Relaxed surfaces of CoFe3 (Fm-3m)

Miller indices refer to the conventional cell with roughly a = 5.7 Å. A slab's termination, or an adsorbate's site, needn't be the most stable one. Unless it was free, the lattice is the bulk crystal's, which may come from another functional.

A (110) slab (5 Co and 15 Fe atoms, net moment 50.2 μB), relaxed in r2SCAN:
20
Lattice="4.0139 0 0 0 5.6765 0 0 0 22.1678" pbc="T T F"
Fe 0 2.838 6.958
Fe 2.007 1.383 7.094
Fe 2.007 4.293 7.094
Co 0 0 7.176
Fe 2.007 0 9.089
Fe 0 1.437 9.072
Co 2.007 2.838 9.057
Fe 0 4.239 9.072
Co 0 0 11.084
Fe 2.007 1.422 11.084
Fe 0 2.838 11.084
Fe 2.007 4.255 11.084
Fe 2.007 0 13.079
Fe 0 1.437 13.096
Co 2.007 2.838 13.11
Fe 0 4.239 13.096
Co 0 0 14.991
Fe 2.007 1.383 15.074
Fe 2.007 4.293 15.074
Fe 0 2.838 15.21

A (110) slab with H added as an adsorbate (10 Co, 30 Fe and 1 H atoms, net moment 100.4 μB), relaxed in r2SCAN with the first 24 atoms held:
41
Lattice="4.0139 5.6765 0 -4.0139 5.6765 0 0 0 22.1678" pbc="T T F"
Fe 0 2.838 5.708
Fe 0 8.515 5.708
Fe -2.007 4.293 5.844
Fe 2.007 4.293 5.844
Fe -2.007 7.06 5.844
Fe 2.007 7.06 5.844
Co 0 0 5.926
Co 0 5.676 5.926
Fe 0 1.437 7.822
Co -2.007 2.838 7.807
Co 2.007 2.838 7.807
Fe 0 4.239 7.822
Fe -2.007 5.676 7.839
Fe 2.007 5.676 7.839
Fe 0 7.114 7.822
Fe 0 9.916 7.822
Co 0 0 9.834
Fe 0 2.838 9.834
Fe -2.007 4.255 9.834
Fe 2.007 4.255 9.834
Co 0 5.676 9.834
Fe -2.007 7.098 9.834
Fe 2.007 7.098 9.834
Fe 0 8.515 9.834
Fe -0.002 1.435 11.841
Fe -0.002 4.241 11.841
Fe -2.006 5.684 11.84
Fe 2.008 5.669 11.84
Fe 0.001 7.114 11.846
Fe 0.001 9.916 11.846
Co -2.006 2.838 11.861
Co 2.007 2.838 11.854
Co -0.005 5.676 13.743
Co 4.009 5.677 13.743
Fe -2.006 4.29 13.82
Fe 2.004 4.296 13.849
Fe -2.01 7.057 13.849
Fe 2.008 7.063 13.82
Fe 0.004 2.838 13.949
Fe 0.014 8.515 13.951
H 1.611 2.838 14.836

A (110) slab with H added as an adsorbate (10 Co, 30 Fe and 1 H atoms, net moment 100.7 μB), relaxed in r2SCAN with the first 24 atoms held:
41
Lattice="4.0139 5.6765 0 -4.0139 5.6765 0 0 0 22.1678" pbc="T T F"
Fe 0 2.838 5.708
Fe 0 8.515 5.708
Fe -2.007 4.293 5.844
Fe 2.007 4.293 5.844
Fe -2.007 7.06 5.844
Fe 2.007 7.06 5.844
Co 0 0 5.926
Co 0 5.676 5.926
Fe 0 1.437 7.822
Co -2.007 2.838 7.807
Co 2.007 2.838 7.807
Fe 0 4.239 7.822
Fe -2.007 5.676 7.839
Fe 2.007 5.676 7.839
Fe 0 7.114 7.822
Fe 0 9.916 7.822
Co 0 0 9.834
Fe 0 2.838 9.834
Fe -2.007 4.255 9.834
Fe 2.007 4.255 9.834
Co 0 5.676 9.834
Fe -2.007 7.098 9.834
Fe 2.007 7.098 9.834
Fe 0 8.515 9.834
Fe 0.002 1.434 11.829
Fe -2.004 5.678 11.836
Fe 2.004 5.677 11.834
Fe 0.003 7.113 11.846
Co 2.009 2.841 11.862
Fe 0 4.233 11.855
Co 2.004 8.515 11.861
Fe 0.003 9.925 11.853
Co 0.002 5.676 13.745
Co 0.004 0.014 13.771
Fe -2.011 4.306 13.825
Fe 1.997 4.29 13.83
Fe -1.986 7.08 13.825
Fe 2.007 7.064 13.839
Fe -0.015 2.829 13.958
Fe 0.007 8.519 13.955
H -0.49 1.319 14.837

A (110) slab with H added as an adsorbate (10 Co, 30 Fe and 1 H atoms, net moment 100.6 μB), relaxed in r2SCAN with the first 24 atoms held:
41
Lattice="4.0139 5.6765 0 -4.0139 5.6765 0 0 0 22.1678" pbc="T T F"
Fe 0 2.838 5.708
Fe 0 8.515 5.708
Fe -2.007 4.293 5.844
Fe 2.007 4.293 5.844
Fe -2.007 7.06 5.844
Fe 2.007 7.06 5.844
Co 0 0 5.926
Co 0 5.676 5.926
Fe 0 1.437 7.822
Co -2.007 2.838 7.807
Co 2.007 2.838 7.807
Fe 0 4.239 7.822
Fe -2.007 5.676 7.839
Fe 2.007 5.676 7.839
Fe 0 7.114 7.822
Fe 0 9.916 7.822
Co 0 0 9.834
Fe 0 2.838 9.834
Fe -2.007 4.255 9.834
Fe 2.007 4.255 9.834
Co 0 5.676 9.834
Fe -2.007 7.098 9.834
Fe 2.007 7.098 9.834
Fe 0 8.515 9.834
Fe 0 1.434 11.825
Fe -2.006 5.679 11.838
Fe 2.006 5.679 11.838
Fe 0 7.113 11.85
Fe 0 9.918 11.848
Fe 0 4.239 11.852
Co -2.006 8.514 11.863
Co 2.006 8.514 11.863
Co 0 5.685 13.746
Fe -2.001 4.295 13.829
Fe 2.001 4.295 13.829
Co 0 11.343 13.758
Fe 0 2.855 13.934
Fe -2.021 7.072 13.851
Fe 2.021 7.072 13.851
Fe 0 8.51 13.956
H 0 1.329 14.821

A (110) slab with N added as an adsorbate (10 Co, 30 Fe and 1 N atoms, net moment 100.6 μB), relaxed in r2SCAN with the first 24 atoms held:
41
Lattice="4.0139 5.6765 0 -4.0139 5.6765 0 0 0 22.1678" pbc="T T F"
Fe 0 2.838 5.708
Fe 0 8.515 5.708
Fe -2.007 4.293 5.844
Fe 2.007 4.293 5.844
Fe -2.007 7.06 5.844
Fe 2.007 7.06 5.844
Co 0 0 5.926
Co 0 5.676 5.926
Fe 0 1.437 7.822
Co -2.007 2.838 7.807
Co 2.007 2.838 7.807
Fe 0 4.239 7.822
Fe -2.007 5.676 7.839
Fe 2.007 5.676 7.839
Fe 0 7.114 7.822
Fe 0 9.916 7.822
Co 0 0 9.834
Fe 0 2.838 9.834
Fe -2.007 4.255 9.834
Fe 2.007 4.255 9.834
Co 0 5.676 9.834
Fe -2.007 7.098 9.834
Fe 2.007 7.098 9.834
Fe 0 8.515 9.834
Fe -2.007 5.647 11.819
Fe 2.007 5.706 11.819
Co -2.006 8.515 11.834
Fe 0.013 1.44 11.857
Co -2.006 2.838 11.874
Fe 0.013 4.237 11.857
Fe -0.013 7.116 11.857
Fe -0.013 9.913 11.857
Co -0.001 0 13.747
Co -0.001 5.676 13.747
Fe -2.008 4.245 13.834
Fe 2.007 4.425 13.842
Fe -2.007 6.928 13.842
Fe 2.006 7.108 13.834
Fe 0.099 2.838 14.041
Fe -0.101 8.515 14.04
N 2.007 2.838 14.74

A (110) slab (10 Co and 30 Fe atoms, net moment 100.6 μB), relaxed in r2SCAN with the first 24 atoms held:
40
Lattice="4.0139 5.6765 0 -4.0139 5.6765 0 0 0 22.1678" pbc="T T F"
Fe 0 2.838 5.708
Fe 0 8.515 5.708
Fe -2.007 4.293 5.844
Fe 2.007 4.293 5.844
Fe -2.007 7.06 5.844
Fe 2.007 7.06 5.844
Co 0 0 5.926
Co 0 5.676 5.926
Fe 0 1.437 7.822
Co -2.007 2.838 7.807
Co 2.007 2.838 7.807
Fe 0 4.239 7.822
Fe -2.007 5.676 7.839
Fe 2.007 5.676 7.839
Fe 0 7.114 7.822
Fe 0 9.916 7.822
Co 0 0 9.834
Fe 0 2.838 9.834
Fe -2.007 4.255 9.834
Fe 2.007 4.255 9.834
Co 0 5.676 9.834
Fe -2.007 7.098 9.834
Fe 2.007 7.098 9.834
Fe 0 8.515 9.834
Fe 0 1.437 11.846
Fe 0 4.239 11.846
Fe -2.007 5.677 11.832
Fe 2.007 5.676 11.832
Fe 0 7.113 11.846
Fe 0 9.916 11.846
Co -2.006 2.838 11.864
Co -2.006 8.515 11.861
Co -0.001 0 13.743
Co -0.001 5.676 13.743
Fe -2.008 4.292 13.827
Fe 2.007 4.3 13.828
Fe -2.007 7.053 13.828
Fe 2.006 7.061 13.827
Fe 0.003 2.838 13.963
Fe -0.005 8.515 13.962
